Relaxed crystal structures

HgCd4Se5 (P3m1), relaxed in r2SCAN+rVV10:
{"group": "P3m1", "cell": {"a": 4.322, "c": 35.27}, "sites": [["Hg", "1a", 0, 0, 0], ["Hg", "1a", 0, 0, 0.2008], ["Cd", "1a", 0, 0, 0.4006], ["Cd", "1a", 0, 0, 0.6], ["Cd", "1a", 0, 0, 0.7995], ["Cd", "1b", "1/3", "2/3", 0.0998], ["Cd", "1b", "1/3", "2/3", 0.3008], ["Cd", "1b", "1/3", "2/3", 0.5003], ["Cd", "1b", "1/3", "2/3", 0.6997], ["Cd", "1b", "1/3", "2/3", 0.8991], ["Se", "1a", 0, 0, 0.0755], ["Se", "1a", 0, 0, 0.2763], ["Se", "1a", 0, 0, 0.4756], ["Se", "1a", 0, 0, 0.6751], ["Se", "1a", 0, 0, 0.8745], ["Se", "1b", "1/3", "2/3", 0.175], ["Se", "1b", "1/3", "2/3", 0.3759], ["Se", "1b", "1/3", "2/3", 0.5753], ["Se", "1b", "1/3", "2/3", 0.7748], ["Se", "1b", "1/3", "2/3", 0.9742]]}
